Relaxed structures: amorphous Hf63Zr27Y10 oxide

A learned potential made each cell by melting and quenching, and DFT then relaxed it at 0 K.

A cell of the glass, with its volume free (Hf21O66Y4Zr9), relaxed in r2SCAN+rVV10:
100
Lattice="10.6393 0 0 0 10.6393 0 0 0 10.6393" pbc="T T T"
O 4.087 8.045 0.083
O 6.388 9.739 0.341
Hf 4.097 4.48 0.513
O 1.895 10.035 0.471
O 3.883 1.241 0.609
O 10.266 8.082 0.554
O 7.83 7.293 0.83
O 10.055 0.077 0.93
O 1.032 2.079 0.896
O 2.354 5.844 0.903
Zr 5.785 1.105 1.046
O 8.052 4.039 1.032
O 5.527 5.732 1.163
Zr 2.295 8.009 1.156
Hf 8.449 9.482 1.286
Hf 9.582 2.552 1.448
Hf 5.671 7.788 1.386
Zr 9.688 6.229 1.673
O 5.646 3.031 1.861
O 7.839 0.865 1.954
O 3.119 3.68 2.15
O 10.511 4.3 2.08
Zr 1.243 0.533 2.169
O 3.994 8.394 2.388
Hf 6.76 4.72 2.575
O 6.84 9.056 2.612
O 0.802 6.793 2.651
Hf 1.793 4.945 2.906
O 9.362 8.565 2.929
O 1.739 9.209 3.04
O 5.266 0.464 3.082
O 10.37 1.514 3.104
O 8.414 5.931 3.245
O 6.016 6.687 3.264
O 2.674 0.882 3.554
O 8.049 2.886 3.677
Y 4.163 2.597 3.775
Hf 3.818 9.788 3.836
Hf 7.255 0.824 3.944
Hf 7.638 7.821 3.954
O 3.201 5.524 4.209
Hf 0.316 8.202 4.173
O 5.767 4.306 4.284
O 1.097 3.776 4.397
Hf 10.03 2.712 4.711
O 4.444 8.182 4.964
O 5.966 1.878 5.101
O 7.323 9.718 5.058
Hf 4.936 6.129 5.156
O 8.727 1.142 5.393
O 1.008 6.807 5.404
O 9.262 7.934 5.429
O 9.109 4.284 5.58
O 6.743 7.324 5.634
O 0.462 9.694 5.581
O 4.143 10.467 5.794
O 3.227 2.363 5.871
Zr 7.21 3.384 5.853
Y 2.026 4.354 6.308
O 0.368 1.989 6.362
O 6.615 5.168 6.421
Hf 5.711 8.925 6.518
Hf 9.012 9.928 6.489
O 4.085 4.797 6.573
Y 8.528 6.166 6.574
Y 1.975 0.419 6.687
Hf 4.808 1.537 6.916
O 6.332 0.24 7.191
Hf 0.949 7.759 7.161
O 4.904 7.065 7.265
O 5.926 3.062 7.535
O 2.531 8.966 7.471
O 7.714 8.68 7.63
O 8.409 3.353 7.814
O 2.083 6.199 7.788
O 10.071 6.621 8.047
O 10.406 9.196 7.976
O 8.818 0.571 8.05
Zr 5.328 5.081 8.11
Hf 10.06 2.246 8.191
O 0.706 3.907 8.24
O 3.43 1.19 8.324
O 5.233 9.162 8.569
Hf 3.675 7.817 8.759
O 0.861 0.834 8.932
O 7.411 5.76 8.903
Hf 7.015 10.25 8.996
O 3.948 5.833 9.44
Zr 1.344 5.391 9.506
Zr 8.75 7.174 9.532
Zr 7.525 3.487 9.657
O 1.651 7.817 9.709
O 6.8 1.496 9.921
O 2.614 3.676 9.926
O 5.538 3.871 9.857
O 8.66 9.306 9.887
Hf 0.212 9.655 9.914
Hf 2.422 1.699 10.016
O 9.377 2.524 10.102
O 10.042 5.663 10.373

A cell of the glass, with its volume free (Hf22O67Y2Zr10), relaxed in r2SCAN+rVV10:
101
Lattice="10.8981 0 0 0 10.8981 0 0 0 10.8981" pbc="T T T"
O 2.603 0.825 0.021
Hf 3.861 7.41 0
Hf 4.191 2.125 0.215
O 6.051 3.103 0.21
O 8.901 7.758 0.249
O 3.833 9.428 0.214
O 4.306 5.375 0.437
Hf 7.864 2.526 0.65
O 0.001 1.653 0.937
O 2.604 3.26 0.937
Hf 1.683 5.318 0.887
Zr 8.785 5.848 0.971
O 6.781 5.921 1.014
O 10.798 6.25 1.031
Zr 10.86 8.352 1.181
O 6.844 9.775 1.217
O 2.053 7.375 1.274
O 9.441 10.032 1.303
O 4.794 0.878 1.575
Hf 4.897 9.855 1.899
O 9.139 3.613 2.03
O 4.561 7.638 1.98
O 7.313 1.598 2.345
Hf 5.254 5.453 2.285
O 0.84 4.11 2.439
Hf 10.67 2.332 2.706
O 4.64 3.422 2.686
O 3.053 5.561 2.741
Hf 8.021 10.535 2.833
O 8.729 6.293 2.945
Zr 2.684 3.535 3.092
O 6.83 4.29 3.1
Hf 2.662 7.811 3.134
O 0.651 8.477 3.103
O 3.265 9.756 3.208
O 6.139 9.532 3.628
O 9.707 0.784 3.675
O 1.591 1.87 3.85
O 8.761 8.957 3.825
Hf 6.089 2.476 3.87
Hf 8.645 4.561 3.948
O 5.308 6.307 4.204
O 4.665 1.03 4.343
Y 7.206 7.549 4.501
O 7.357 0.605 4.7
O 10.234 3.308 4.682
Zr 2.791 0.276 4.791
Zr 10.463 9.097 4.915
O 2.421 4.306 4.988
O 2.591 7.161 5.014
O 7.669 3.037 5.079
O 7.918 5.71 5.417
O 1.495 9.726 5.353
Hf 3.93 5.612 5.535
Hf 5.8 10.458 5.485
Zr 9.019 1.515 5.631
O 5.247 3.769 5.579
Hf 1.085 3.021 5.856
O 3.913 9.913 5.999
O 10.123 7.656 6.196
O 9.712 10.387 6.194
O 2.766 1.842 6.322
O 6.587 8.772 6.301
O 10.891 1.541 6.543
Zr 6.954 4.412 6.71
O 4.301 7.147 6.816
Hf 2.6 8.44 6.752
O 5.634 1.019 6.921
O 8.718 3.709 7.3
O 0.62 4.116 7.437
O 3.677 4.637 7.38
O 8.37 1.029 7.578
Hf 4.25 2.568 7.636
O 1.542 6.832 7.568
O 6.584 6.097 7.851
O 1.115 9.377 7.924
Hf 5.68 7.992 8.019
Hf 10.38 0.272 8.079
Zr 10.61 7.789 8.105
O 6.06 3.37 8.302
Zr 2.073 5.053 8.527
O 3.687 8.85 8.56
Hf 6.681 0.786 8.661
O 1.333 0.74 8.837
Zr 9.841 4.1 8.83
O 10.009 6.134 8.971
O 9.537 9.49 8.991
O 6.688 9.707 9.012
O 2.967 3.086 9.205
O 4.775 1.271 9.308
O 10.236 2.121 9.262
Hf 2.406 10.104 9.676
Y 6.104 5.078 9.913
O 5.558 7.271 9.883
O 2.389 6.314 10.014
O 0.781 4.256 10.153
Hf 1.182 2.18 10.302
O 7.863 0.883 10.393
O 8.387 4.278 10.405
O 0.958 9.128 10.589
Hf 8.187 9.586 10.609

A cell of the glass, with its volume free (Hf21O66Y4Zr9), relaxed in r2SCAN+rVV10:
100
Lattice="10.8309 0 0 0 10.8309 0 0 0 10.8309" pbc="T T T"
Y 4.788 3.057 0.071
O 2.777 3.964 0.18
Hf 7.896 2.282 0.357
O 10.655 9.817 0.493
O 6.751 4.192 0.684
O 4.145 1.121 0.958
O 6.699 10.262 1.138
Zr 0.952 8.198 1.297
Zr 10.069 4.806 1.39
Hf 8.647 9.649 1.409
O 2.391 9.728 1.446
Zr 10.789 1.667 1.462
O 0.766 6.086 1.53
O 3.369 6.694 1.493
O 9.08 2.948 1.95
O 9.791 7.996 1.883
O 6.573 2.017 1.959
Hf 2.434 4.963 1.958
O 6.29 6.743 2.076
O 0.848 3.548 2.158
Hf 5.346 0.429 2.442
O 9.069 0.503 2.376
O 4.438 4.283 2.628
Hf 6.552 4.877 2.576
O 4.767 9.304 2.681
O 8.699 5.528 2.761
O 0.939 0.809 2.908
O 7.721 8.707 3.228
O 1.471 8.138 3.271
Hf 2.873 9.592 3.457
Hf 7.95 1.828 3.6
Hf 9.079 7.307 3.635
O 3.624 0.709 3.672
Hf 5.802 7.93 3.689
O 2.21 5.491 3.965
O 6.516 0.529 4.134
O 7.243 3.659 4.148
O 5.731 5.951 4.446
Hf 1.86 1.463 4.513
Zr 4.085 4.747 4.71
O 3.666 8.082 4.723
O 2.838 3.182 5.039
O 10.536 7.719 4.988
Zr 1.741 7.151 5.108
O 1.741 10.311 5.075
O 8.72 0.982 5.265
O 0.22 2.696 5.297
O 8.196 6.69 5.339
O 6.071 8.939 5.438
Y 7.165 4.981 6.082
Hf 7.184 10.476 6.176
O 5.076 3.964 6.311
O 3.101 5.712 6.305
Zr 1.406 4.045 6.407
O 8.648 9.186 6.542
O 0.497 5.912 6.573
O 2.102 1.508 6.664
Hf 9.799 1.8 6.722
O 5.903 1.312 6.807
Hf 9.475 7.478 6.766
O 2.019 8.289 6.879
O 8.385 3.303 7.004
Y 4.625 8.479 7.033
Hf 1.777 10.335 7.158
O 3.762 10.555 7.349
Zr 4 1.859 7.403
O 10.741 0.247 7.556
O 5.992 6.212 7.603
O 8.34 0.736 7.909
O 0.15 3.144 7.936
O 2.757 3.71 7.945
O 8.654 5.948 7.948
O 6.273 9.686 7.938
Hf 4.387 5.134 8.014
Hf 7.047 2.233 8.193
O 10.495 8.236 8.464
O 3.545 7.025 8.577
Zr 1.416 7.148 8.589
O 5.29 3.279 8.684
Hf 9.766 4.575 8.952
O 0.904 5.284 9.146
O 1.508 10.09 9.195
O 3.312 1.68 9.335
Hf 10.101 10.236 9.386
O 8.094 3.469 9.526
Hf 1.612 3.112 9.662
Y 7.064 5.944 9.856
Hf 6.353 9.82 9.929
O 6.519 1.291 9.991
O 4.849 5.445 10.056
O 8.374 9.397 10.14
O 4.295 9.499 10.137
O 6.138 7.816 10.268
O 1.928 7.708 10.412
Hf 2.833 0.015 10.616
O 9.383 1.06 10.588
O 10.598 3.481 10.61
O 9.185 5.682 10.599
Zr 4.119 7.354 10.616
O 1.316 1.44 10.815

A cell of the glass, with its volume free (Hf22O68Y4Zr9), relaxed in r2SCAN+rVV10:
103
Lattice="10.9834 0 0 0 10.9834 0 0 0 10.9834" pbc="T T T"
O 0.841 6.151 0.231
O 3.094 8.332 0.217
Hf 6.809 9.145 0.196
O 10.602 9.714 0.319
O 1.982 0.035 0.416
O 4.349 1.644 0.413
Zr 3.871 10.532 0.42
Zr 1.078 8.207 0.536
O 1.628 3.164 0.752
O 6.629 4.189 1.065
O 3.228 5.129 1.079
Zr 9.244 0.096 1.188
O 5.887 10.788 1.189
Hf 6.068 2.257 1.463
Hf 10.27 5.652 1.508
O 8.273 6.52 1.584
Zr 4.232 6.845 1.701
O 5.766 8.196 1.667
O 8.141 9.382 1.722
O 10.937 1.083 1.791
O 7.811 1.275 2.018
O 10.604 7.588 2.258
Zr 2.544 3.833 2.511
O 3.73 10.189 2.522
O 2.447 7.422 2.577
O 4.396 2.892 2.659
O 9.347 4.432 2.832
Hf 7.372 5.072 2.81
O 0.838 5.163 2.905
Hf 5.721 9.782 3.049
O 5.442 5.852 3.128
O 6.865 3.165 3.341
Hf 8.725 8.231 3.257
O 1.031 9.614 3.626
O 9.464 10.594 3.576
O 1.174 2.681 3.693
Hf 0.322 0.659 3.75
Hf 0.966 7.426 3.921
O 5.892 0.47 4.145
Zr 7.982 1.337 4.098
O 9.733 2.206 4.213
O 8.092 6.478 4.195
O 7.11 8.841 4.2
O 4.593 8.55 4.252
Hf 10.654 4.048 4.424
Hf 2.947 9.729 4.421
O 2.277 0.673 4.565
Hf 5.162 3.41 4.555
O 3.174 4.113 4.555
O 9.93 8.288 5.01
O 0.158 6.022 5.172
Y 5.903 7.069 5.196
O 2.116 8.072 5.449
Hf 2.347 2.459 5.505
O 6.849 2.314 5.562
O 5.86 4.9 5.68
O 7.94 0.018 5.754
O 10.923 0.678 5.834
O 9.027 4.553 5.769
O 4.348 2.166 5.908
Hf 9.329 6.501 6.075
Hf 9.696 10.089 6.147
O 0.547 3.325 6.2
Zr 5.845 0.609 6.31
O 3.957 10.476 6.259
O 7.571 7.28 6.615
Y 7.291 3.881 6.979
O 2.081 1.648 7.32
O 0.574 9.614 7.334
Hf 0.034 1.851 7.593
Y 1.322 7.447 7.565
O 5.34 7.6 7.735
O 10.415 6.144 7.814
O 9.148 8.883 7.775
Zr 2.529 10.638 7.764
O 9.541 0.357 7.923
O 6.252 2.046 7.986
O 6.701 10.547 7.954
O 9.158 2.82 8.128
Hf 7.105 8.554 8.093
O 2.875 8.791 8.364
O 7.888 5.074 8.671
Hf 9.86 4.585 8.942
O 2.614 6.195 8.981
O 0.785 0.481 9.113
Zr 7.951 1.137 9.061
O 3.775 0.402 9.178
Hf 10.387 9.836 9.213
O 0.625 3.43 9.293
Hf 4.14 7.591 9.349
O 3.725 3.687 9.441
Hf 4.782 2.074 9.488
O 0.549 8.215 9.577
O 7.538 7.781 9.869
O 5.171 9.302 10.047
O 8.223 10.39 10.223
Hf 2.221 4.665 10.273
O 6.686 2.016 10.448
O 9.688 1.386 10.531
Y 7.217 5.699 10.603
O 9.439 4.866 10.827
O 5.099 6.465 10.765
Hf 0.746 1.532 10.946

A cell of the glass, with its volume free (Hf22O68Y4Zr9), relaxed in r2SCAN+rVV10:
103
Lattice="10.7955 0 0 0 10.7955 0 0 0 10.7955" pbc="T T T"
Hf 1.79 0.918 0.07
O 5.525 2.09 0.113
O 0.139 4.809 0.122
Y 4.148 7.218 0.08
Zr 5.261 10.519 0.205
O 5.22 4.551 0.714
Hf 7.467 8.22 0.785
Zr 9.906 3.081 0.873
O 8.304 1.696 0.981
O 9.727 9.222 0.981
O 7.139 10.243 0.977
O 8.769 6.502 1.123
O 1.575 9.984 1.062
O 0.658 7.205 1.249
O 4.263 9.094 1.284
O 10.679 1.218 1.507
Hf 4.23 2.669 1.606
O 6.04 7.035 1.61
Zr 1.722 5.409 1.709
Y 7.07 5.023 1.944
O 2.48 1.515 1.965
Hf 8.808 0.08 2.101
O 4.845 0.647 2.144
O 3.153 6.808 2.144
O 0.55 3.702 2.355
O 8.803 3.793 2.451
O 3.251 4.122 2.693
Hf 10.018 7.787 2.729
O 8.193 8.828 2.743
Y 2.92 9.849 2.812
Hf 0.846 1.834 3.196
O 5.536 2.864 3.195
Hf 4.754 6.997 3.332
O 0.616 6.052 3.543
O 1.024 8.724 3.614
O 7.732 1.05 3.671
O 5.858 5.389 3.721
O 8.667 6.349 3.663
O 10.107 0.489 3.817
Hf 9.768 4.71 3.947
Hf 5.729 0.934 3.973
O 5.784 8.529 4.051
O 1.698 0.532 4.476
O 3.363 8.271 4.463
Zr 4.483 3.981 4.572
O 4.037 10.702 4.637
O 10.694 2.915 4.705
O 9.667 8.599 4.677
O 3.668 5.908 4.877
Hf 1.82 7.052 4.883
Y 7.687 7.926 4.92
O 8.234 3.81 5.123
O 2.544 3.166 5.238
Hf 0.267 9.904 5.249
Hf 8.966 1.781 5.276
O 6.455 10.498 5.511
O 4.921 2.038 5.611
O 10.299 5.416 5.82
Zr 4.829 9.08 5.836
Zr 2.925 1.255 5.972
O 0.77 8.121 6.326
O 9.766 0.242 6.412
O 5.444 4.567 6.399
O 5.772 7.154 6.382
Zr 0.867 3.912 6.464
O 1.964 5.803 6.533
O 7.465 1.964 6.688
Hf 7.332 4.03 6.943
O 1.561 10.586 6.877
O 9.928 2.797 7.041
Hf 4.021 6.023 7.08
O 8.455 7.735 7.054
O 4.099 0.077 7.282
Hf 6.098 0.596 7.31
Zr 10.247 6.841 7.261
O 3.524 8.128 7.254
O 1.652 2.351 7.623
O 6.154 9.359 7.564
Zr 10.629 1.181 8.085
O 8.309 5.371 8.095
O 3.301 4.429 8.284
O 0.276 4.926 8.287
Hf 6.679 7.614 8.282
Hf 2.675 9.692 8.383
O 6.346 3.282 8.661
O 5.179 6.117 8.916
O 9.004 1.22 9.154
O 6.379 0.464 9.253
O 10.506 7.333 9.252
O 0.855 10.438 9.374
Hf 1.616 4.072 9.517
Hf 4.755 3.997 9.68
O 7.983 7.369 9.791
O 2.438 8.238 9.765
O 3.426 0.097 9.909
Hf 7.421 2.04 10.014
O 0.523 2.355 10.028
Hf 9.264 5.774 9.987
O 5.839 8.592 10.107
O 3.098 2.822 10.518
O 8.349 3.977 10.535
O 2.678 5.393 10.678
Hf 0.609 8.632 10.66

A cell of the glass, with its volume free (Hf22O67Y2Zr10), relaxed in r2SCAN+rVV10:
101
Lattice="10.7902 0 0 0 10.7902 0 0 0 10.7902" pbc="T T T"
O 4.496 0.732 0.068
Zr 1.698 6.707 0.056
O 6.207 6.711 0.056
Hf 2.915 10.257 0.156
Hf 10.241 10.113 0.282
Hf 8.117 2.413 0.491
Zr 1.712 3.07 0.645
O 6.174 3.343 0.619
O 4.572 8.771 0.623
Y 6.239 10.435 0.938
O 1.128 4.94 1.223
O 2.342 1.338 1.335
O 9.013 8.779 1.28
Hf 9.725 4.9 1.433
O 3.23 6.087 1.533
Hf 5.047 6.925 1.591
O 10.506 2.825 1.708
O 8.246 6.354 1.687
O 10.697 0.039 2.068
O 1.175 7.444 2.123
O 7.29 1.273 2.187
O 8.181 3.74 2.171
O 2.805 9.799 2.154
O 4.439 2.614 2.646
Hf 6.227 3.504 2.697
O 6.182 8.112 2.769
Hf 0.946 9.254 2.899
Zr 3.505 0.946 2.986
O 5.627 5.38 3.084
Hf 1.809 5.756 3.073
Hf 8.294 7.815 3.104
O 5.281 10.67 3.092
O 10.488 5.638 3.161
Hf 10.783 1.91 3.438
O 1.732 3.525 3.631
O 1.486 0.501 3.759
O 9.941 8.747 3.895
O 3.486 6.801 4.127
Hf 7.145 0.762 4.212
O 7.519 9.484 4.245
O 9.29 0.879 4.362
O 6.667 2.647 4.623
Hf 5.38 9.105 4.559
O 9.805 3.392 4.726
O 8.452 6.598 4.728
O 1.598 8.819 4.695
Hf 10.01 5.336 5.103
Hf 5.049 5.789 5.069
O 3.397 1.278 5.163
O 1.222 5.874 5.189
O 4.37 3.881 5.386
Hf 2.537 3.065 5.46
O 6.003 7.514 5.521
Hf 9.182 9.641 5.59
Hf 1.817 10.656 5.632
O 5.719 10.773 5.604
O 0.839 1.798 5.824
Hf 2.394 7.389 5.949
O 3.65 9.272 5.887
O 6.619 5.072 6.177
O 8.099 0.43 6.363
Zr 9.361 2.128 6.396
O 0.147 9.892 6.532
Zr 6.004 3.206 6.716
O 3.7 6.065 6.743
O 9.591 5.876 6.974
Hf 7.608 6.737 7.006
O 8.321 8.623 6.994
O 7.803 2.89 7.363
O 2.421 3.447 7.432
Zr 4.445 10.655 7.363
O 10.484 3.532 7.506
O 2.246 0.346 7.567
O 1.587 7.876 7.647
O 5.017 1.702 7.885
O 10.082 1.017 8.006
O 5.967 6.988 8.103
O 5.917 9.767 8.21
Zr 0.988 2.034 8.266
O 5.209 4.1 8.491
Zr 3.376 5.049 8.543
Hf 0.962 9.534 8.478
Y 8.026 10.562 8.611
Zr 10.076 5.043 8.87
O 8.351 6.312 8.944
O 3.479 9.52 9.034
O 1.333 5.508 9.163
O 9.875 9.237 9.23
Zr 5.192 8.158 9.396
O 3.543 6.695 9.754
O 1.205 0.301 9.934
Hf 5.133 2.511 9.887
O 0.566 3.046 9.898
O 6.847 1.335 9.992
O 3.307 3.46 10.194
O 7.137 9.038 10.22
O 8.995 4.001 10.394
O 9.068 0.747 10.627
O 1.325 8.738 10.607
O 10.219 6.366 10.731
Hf 8.211 7.328 10.651
